Relaxed structures from a DFT study of SiN(CH3)2 adsorbed on Si-terminated TaSi2(10-12)

They can include metastable forms and reference structures, such as a clean host or a free molecule. Learned potentials proposed many of the starting structures, and made any amorphous part.

A slab (C2H6NSi61Ta27), relaxed in rev-vdW-DF2 with the first 45 atoms held:
97
Lattice="14.3049 0 0 -4.6427 10.6756 0 0 0 25" pbc="T T F"
Si 10.787 1.638 6
Si 6.519 2.264 6.038
Si -0.298 5.197 6
Si 9.74 5.822 6.038
Si 2.923 8.755 6
Si -1.344 9.381 6.038
Si 13.721 0.529 6.488
Si 2.636 4.087 6.488
Si 5.857 7.646 6.488
Ta 8.317 0.564 6.88
Si 4.068 1.101 6.86
Ta 11.538 4.123 6.88
Si 7.289 4.66 6.86
Ta 0.454 7.681 6.88
Si 10.509 8.218 6.86
Ta 0.257 3.004 7.31
Ta 3.478 6.563 7.31
Ta 6.698 10.121 7.31
Ta 1.67 0.107 7.74
Ta 4.891 3.665 7.74
Ta 8.112 7.224 7.74
Si 9.069 3.049 7.759
Si -2.015 6.607 7.759
Si 1.205 10.166 7.759
Si 12.182 1.921 8.132
Si 1.098 5.48 8.132
Si 4.319 9.038 8.132
Si 6.761 2.045 8.581
Si 2.493 2.671 8.62
Si 9.981 5.604 8.581
Si 5.714 6.229 8.62
Si -1.103 9.162 8.581
Si 8.935 9.788 8.62
Si 9.695 0.936 9.069
Si -1.389 4.494 9.069
Si 1.831 8.053 9.069
Si 0.042 1.508 9.442
Si 3.263 5.067 9.442
Si 6.483 8.625 9.442
Ta 4.291 0.971 9.461
Ta 7.512 4.53 9.461
Ta 10.733 8.088 9.461
Ta 10.536 3.411 9.891
Ta -0.548 6.97 9.891
Ta 2.672 10.528 9.891
Ta 11.939 0.507 10.287
Si 5.053 3.441 10.314
Ta 0.868 4.067 10.32
Si 8.266 7.004 10.313
Ta 4.085 7.627 10.299
Si -2.826 10.568 10.33
Si 8.179 2.325 10.694
Si 11.401 5.888 10.697
Si 0.336 9.423 10.678
Si 2.727 2.441 11.181
Si 12.774 3.09 11.168
Si 1.689 6.638 11.179
Si 4.912 10.192 11.169
Si 5.92 6.011 11.261
Si 9.155 9.597 11.29
Si 5.681 1.333 11.708
Si 8.869 4.922 11.708
Si -2.211 8.478 11.708
Ta 3.491 4.957 12.028
Ta 6.731 8.521 12.022
Ta 0.262 1.422 12.071
Si 10.396 1.93 12.192
Si -0.694 5.482 12.212
Si 2.548 9.029 12.202
Ta 3.369 0.223 12.389
Ta 6.552 3.782 12.393
Ta 9.76 7.347 12.393
Ta 7.924 0.909 12.841
Ta 11.126 4.475 12.835
Ta 0.053 8.031 12.832
Si 12.167 0.257 12.925
Si 4.345 7.367 12.946
Si 1.114 3.872 12.954
Si 4.169 2.684 13.17
Si 7.373 6.218 13.242
Si -3.675 9.75 13.325
Si 12.697 2.616 13.57
Si 8.867 3.308 13.612
Si 1.659 6.202 13.599
Si -2.21 6.86 13.618
Si 4.885 9.734 13.571
Si 1.046 10.399 13.622
Si 1.828 1.287 14.099
N 1.843 1.662 15.77
H -0.109 2.464 15.815
H 3.809 0.934 16.016
C 0.71 2.207 16.502
C 2.983 1.335 16.619
H 1.004 3.124 17.043
H 3.34 2.236 17.149
H 0.327 1.479 17.24
H 2.704 0.578 17.373

A slab (C2H6NSi61Ta27), relaxed in rev-vdW-DF2 with the first 45 atoms held:
97
Lattice="14.3049 0 0 -4.6427 10.6756 0 0 0 25" pbc="T T F"
Si 10.787 1.638 6
Si 6.519 2.264 6.038
Si -0.298 5.197 6
Si 9.74 5.822 6.038
Si 2.923 8.755 6
Si -1.344 9.381 6.038
Si 13.721 0.529 6.488
Si 2.636 4.087 6.488
Si 5.857 7.646 6.488
Ta 8.317 0.564 6.88
Si 4.068 1.101 6.86
Ta 11.538 4.123 6.88
Si 7.289 4.66 6.86
Ta 0.454 7.681 6.88
Si 10.509 8.218 6.86
Ta 0.257 3.004 7.31
Ta 3.478 6.563 7.31
Ta 6.698 10.121 7.31
Ta 1.67 0.107 7.74
Ta 4.891 3.665 7.74
Ta 8.112 7.224 7.74
Si 9.069 3.049 7.759
Si -2.015 6.607 7.759
Si 1.205 10.166 7.759
Si 12.182 1.921 8.132
Si 1.098 5.48 8.132
Si 4.319 9.038 8.132
Si 6.761 2.045 8.581
Si 2.493 2.671 8.62
Si 9.981 5.604 8.581
Si 5.714 6.229 8.62
Si -1.103 9.162 8.581
Si 8.935 9.788 8.62
Si 9.695 0.936 9.069
Si -1.389 4.494 9.069
Si 1.831 8.053 9.069
Si 0.042 1.508 9.442
Si 3.263 5.067 9.442
Si 6.483 8.625 9.442
Ta 4.291 0.971 9.461
Ta 7.512 4.53 9.461
Ta 10.733 8.088 9.461
Ta 10.536 3.411 9.891
Ta -0.548 6.97 9.891
Ta 2.672 10.528 9.891
Ta 11.952 0.515 10.303
Si 5.035 3.445 10.309
Ta 0.86 4.078 10.299
Si 8.274 6.997 10.311
Ta 4.08 7.626 10.296
Si -2.818 10.562 10.315
Si 8.174 2.323 10.714
Si 11.39 5.888 10.7
Si 0.311 9.441 10.703
Si 4.93 10.171 11.148
Si 2.694 2.463 11.247
Si 12.775 3.079 11.166
Si 5.921 6.027 11.232
Si 1.688 6.629 11.172
Si 9.148 9.578 11.257
Si 5.667 1.359 11.646
Si 8.852 4.908 11.733
Si -2.216 8.485 11.719
Ta 0.286 1.411 12.025
Ta 3.506 4.96 12.019
Ta 6.74 8.519 12.026
Si 10.393 1.915 12.188
Si -0.695 5.48 12.206
Si 2.561 9.01 12.212
Ta 3.325 0.252 12.402
Ta 6.505 3.807 12.426
Ta 9.762 7.347 12.39
Ta 7.927 0.872 12.844
Ta 11.126 4.469 12.841
Ta 0.046 8.014 12.846
Si 12.213 0.278 12.941
Si 1.108 3.819 12.943
Si 4.366 7.345 12.943
Si 7.35 6.249 13.233
Si -3.723 9.788 13.248
Si 4.194 2.692 13.256
Si 0.979 10.411 13.546
Si 12.772 2.659 13.571
Si 1.672 6.186 13.578
Si -2.222 6.875 13.625
Si 4.942 9.745 13.555
Si 8.891 3.283 13.675
Si 6.594 2.273 14.511
H 5.281 4.221 16.016
N 6.4 2.444 16.199
H 7.475 0.687 16.629
C 5.682 3.562 16.798
C 6.966 1.505 17.156
H 4.842 3.197 17.417
H 6.354 4.157 17.441
H 6.175 1.076 17.797
H 7.702 2.009 17.808

A slab (C2H6NSi61Ta27), relaxed in rev-vdW-DF2 with the first 45 atoms held:
97
Lattice="14.3049 0 0 -4.6427 10.6756 0 0 0 25" pbc="T T F"
Si 10.787 1.638 6
Si 6.519 2.264 6.038
Si -0.298 5.197 6
Si 9.74 5.822 6.038
Si 2.923 8.755 6
Si -1.344 9.381 6.038
Si 13.721 0.529 6.488
Si 2.636 4.087 6.488
Si 5.857 7.646 6.488
Ta 8.317 0.564 6.88
Si 4.068 1.101 6.86
Ta 11.538 4.123 6.88
Si 7.289 4.66 6.86
Ta 0.454 7.681 6.88
Si 10.509 8.218 6.86
Ta 0.257 3.004 7.31
Ta 3.478 6.563 7.31
Ta 6.698 10.121 7.31
Ta 1.67 0.107 7.74
Ta 4.891 3.665 7.74
Ta 8.112 7.224 7.74
Si 9.069 3.049 7.759
Si -2.015 6.607 7.759
Si 1.205 10.166 7.759
Si 12.182 1.921 8.132
Si 1.098 5.48 8.132
Si 4.319 9.038 8.132
Si 6.761 2.045 8.581
Si 2.493 2.671 8.62
Si 9.981 5.604 8.581
Si 5.714 6.229 8.62
Si -1.103 9.162 8.581
Si 8.935 9.788 8.62
Si 9.695 0.936 9.069
Si -1.389 4.494 9.069
Si 1.831 8.053 9.069
Si 0.042 1.508 9.442
Si 3.263 5.067 9.442
Si 6.483 8.625 9.442
Ta 4.291 0.971 9.461
Ta 7.512 4.53 9.461
Ta 10.733 8.088 9.461
Ta 10.536 3.411 9.891
Ta -0.548 6.97 9.891
Ta 2.672 10.528 9.891
Ta 11.949 0.508 10.307
Si 5.038 3.436 10.303
Ta 0.86 4.07 10.293
Ta 4.077 7.62 10.308
Si -2.816 10.559 10.312
Si 8.274 7.014 10.363
Si 8.187 2.332 10.694
Si 11.424 5.856 10.67
Si 0.323 9.444 10.695
Si 12.774 3.076 11.167
Si 5.984 6.023 11.15
Si 1.696 6.626 11.166
Si 9.155 9.569 11.227
Si 4.913 10.201 11.18
Si 2.691 2.459 11.261
Si 5.647 1.35 11.711
Si -2.16 8.47 11.694
Si 8.836 4.948 11.756
Ta 0.276 1.404 12.036
Ta 3.524 4.96 12.037
Ta 6.684 8.5 12.058
Si 10.395 1.929 12.212
Si -0.675 5.474 12.205
Si 2.524 9.065 12.191
Ta 3.33 0.23 12.38
Ta 6.521 3.757 12.367
Ta 9.887 7.359 12.376
Ta 7.913 0.916 12.829
Ta 11.12 4.5 12.842
Ta 0.077 8.032 12.848
Si 12.182 0.282 12.946
Si 1.136 3.843 12.936
Si 4.323 7.393 12.948
Si 4.146 2.638 13.244
Si -3.673 9.788 13.199
Si 6.388 6.094 13.513
Si 12.764 2.675 13.581
Si 8.867 3.293 13.615
Si 1.745 6.242 13.576
Si -2.15 6.873 13.629
Si 4.858 9.755 13.601
Si 1.001 10.43 13.619
Si 8.155 7.73 14.149
H 5.899 8.073 15.833
N 8.007 8.147 15.808
H 10.095 8.214 16.083
C 6.739 8.326 16.496
C 9.171 8.386 16.651
H 6.615 9.373 16.828
H 9.177 9.427 17.023
H 6.684 7.674 17.386
H 9.162 7.71 17.524

A slab (C2H6NSi61Ta27), relaxed in rev-vdW-DF2 with the first 45 atoms held:
97
Lattice="14.3049 0 0 -4.6427 10.6756 0 0 0 25" pbc="T T F"
Si 10.787 1.638 6
Si 6.519 2.264 6.038
Si -0.298 5.197 6
Si 9.74 5.822 6.038
Si 2.923 8.755 6
Si -1.344 9.381 6.038
Si 13.721 0.529 6.488
Si 2.636 4.087 6.488
Si 5.857 7.646 6.488
Ta 8.317 0.564 6.88
Si 4.068 1.101 6.86
Ta 11.538 4.123 6.88
Si 7.289 4.66 6.86
Ta 0.454 7.681 6.88
Si 10.509 8.218 6.86
Ta 0.257 3.004 7.31
Ta 3.478 6.563 7.31
Ta 6.698 10.121 7.31
Ta 1.67 0.107 7.74
Ta 4.891 3.665 7.74
Ta 8.112 7.224 7.74
Si 9.069 3.049 7.759
Si -2.015 6.607 7.759
Si 1.205 10.166 7.759
Si 12.182 1.921 8.132
Si 1.098 5.48 8.132
Si 4.319 9.038 8.132
Si 6.761 2.045 8.581
Si 2.493 2.671 8.62
Si 9.981 5.604 8.581
Si 5.714 6.229 8.62
Si -1.103 9.162 8.581
Si 8.935 9.788 8.62
Si 9.695 0.936 9.069
Si -1.389 4.494 9.069
Si 1.831 8.053 9.069
Si 0.042 1.508 9.442
Si 3.263 5.067 9.442
Si 6.483 8.625 9.442
Ta 4.291 0.971 9.461
Ta 7.512 4.53 9.461
Ta 10.733 8.088 9.461
Ta 10.536 3.411 9.891
Ta -0.548 6.97 9.891
Ta 2.672 10.528 9.891
Ta 11.949 0.51 10.299
Si 5.037 3.451 10.33
Ta 0.855 4.066 10.287
Si 8.274 6.999 10.314
Ta 4.088 7.626 10.32
Si -2.818 10.563 10.313
Si 8.199 2.306 10.678
Si 11.4 5.884 10.694
Si 0.317 9.446 10.697
Si 12.776 3.075 11.169
Si 5.947 5.999 11.181
Si 1.69 6.648 11.168
Si 4.91 10.197 11.179
Si 2.713 2.48 11.29
Si 9.14 9.57 11.26
Si 5.652 1.361 11.708
Si 8.902 4.891 11.709
Si -2.215 8.481 11.708
Ta 0.289 1.404 12.021
Ta 6.712 8.516 12.028
Ta 3.483 4.98 12.071
Si 10.412 1.912 12.202
Si -0.688 5.489 12.192
Si 2.527 9.041 12.212
Ta 3.318 0.23 12.393
Ta 6.59 3.781 12.389
Ta 9.773 7.341 12.392
Ta 7.916 0.915 12.832
Ta 11.145 4.468 12.841
Ta 0.041 8.034 12.835
Si 12.209 0.25 12.946
Si 1.083 3.815 12.925
Si 4.335 7.431 12.954
Si 7.389 6.243 13.17
Si -3.711 9.777 13.242
Si 4.189 2.632 13.325
Si 12.749 2.617 13.571
Si 8.91 3.282 13.622
Si 1.613 6.174 13.57
Si -2.217 6.866 13.612
Si 4.879 9.76 13.599
Si 1.01 10.419 13.618
Si 5.048 4.844 14.099
N 5.062 5.214 15.771
H 3.104 6.004 15.82
H 7.03 4.492 16.013
C 3.927 5.752 16.505
C 6.204 4.888 16.618
H 4.216 6.67 17.047
H 6.559 5.789 17.15
H 3.55 5.019 17.242
H 5.927 4.128 17.37

A slab (C2H6NSi61Ta27), relaxed in rev-vdW-DF2 with the first 45 atoms held:
97
Lattice="14.3049 0 0 -4.6427 10.6756 0 0 0 25" pbc="T T F"
Si 10.787 1.638 6
Si 6.519 2.264 6.038
Si -0.298 5.197 6
Si 9.74 5.822 6.038
Si 2.923 8.755 6
Si -1.344 9.381 6.038
Si 13.721 0.529 6.488
Si 2.636 4.087 6.488
Si 5.857 7.646 6.488
Ta 8.317 0.564 6.88
Si 4.068 1.101 6.86
Ta 11.538 4.123 6.88
Si 7.289 4.66 6.86
Ta 0.454 7.681 6.88
Si 10.509 8.218 6.86
Ta 0.257 3.004 7.31
Ta 3.478 6.563 7.31
Ta 6.698 10.121 7.31
Ta 1.67 0.107 7.74
Ta 4.891 3.665 7.74
Ta 8.112 7.224 7.74
Si 9.069 3.049 7.759
Si -2.015 6.607 7.759
Si 1.205 10.166 7.759
Si 12.182 1.921 8.132
Si 1.098 5.48 8.132
Si 4.319 9.038 8.132
Si 6.761 2.045 8.581
Si 2.493 2.671 8.62
Si 9.981 5.604 8.581
Si 5.714 6.229 8.62
Si -1.103 9.162 8.581
Si 8.935 9.788 8.62
Si 9.695 0.936 9.069
Si -1.389 4.494 9.069
Si 1.831 8.053 9.069
Si 0.042 1.508 9.442
Si 3.263 5.067 9.442
Si 6.483 8.625 9.442
Ta 4.291 0.971 9.461
Ta 7.512 4.53 9.461
Ta 10.733 8.088 9.461
Ta 10.536 3.411 9.891
Ta -0.548 6.97 9.891
Ta 2.672 10.528 9.891
Ta 11.939 0.507 10.287
Si 5.053 3.441 10.314
Ta 0.868 4.067 10.32
Si 8.266 7.004 10.313
Ta 4.085 7.627 10.299
Si -2.826 10.568 10.33
Si 8.179 2.325 10.694
Si 11.401 5.888 10.697
Si 0.336 9.423 10.678
Si 2.727 2.441 11.181
Si 12.774 3.09 11.168
Si 1.689 6.638 11.179
Si 4.913 10.192 11.169
Si 5.92 6.011 11.261
Si 9.154 9.597 11.29
Si 5.681 1.333 11.708
Si 8.869 4.922 11.708
Si -2.211 8.478 11.708
Ta 3.491 4.957 12.028
Ta 6.731 8.521 12.022
Ta 0.262 1.422 12.071
Si 10.396 1.93 12.192
Si -0.694 5.482 12.212
Si 2.548 9.029 12.202
Ta 3.369 0.223 12.389
Ta 6.552 3.782 12.393
Ta 9.759 7.347 12.393
Ta 7.924 0.909 12.841
Ta 11.126 4.475 12.835
Ta 0.052 8.031 12.832
Si 12.167 0.257 12.925
Si 4.345 7.367 12.946
Si 1.114 3.872 12.954
Si 4.169 2.684 13.171
Si 7.373 6.218 13.242
Si -3.676 9.75 13.325
Si 12.697 2.615 13.57
Si 8.867 3.307 13.612
Si 1.659 6.202 13.599
Si -2.21 6.86 13.618
Si 4.886 9.734 13.571
Si 1.046 10.399 13.622
Si 1.827 1.287 14.099
N 1.841 1.659 15.771
H -0.098 2.492 15.812
H 3.797 0.906 16.019
C 0.712 2.213 16.501
C 2.974 1.312 16.622
H 1.017 3.118 17.055
H 0.312 1.482 17.228
H 3.338 2.204 17.162
H 2.681 0.551 17.368
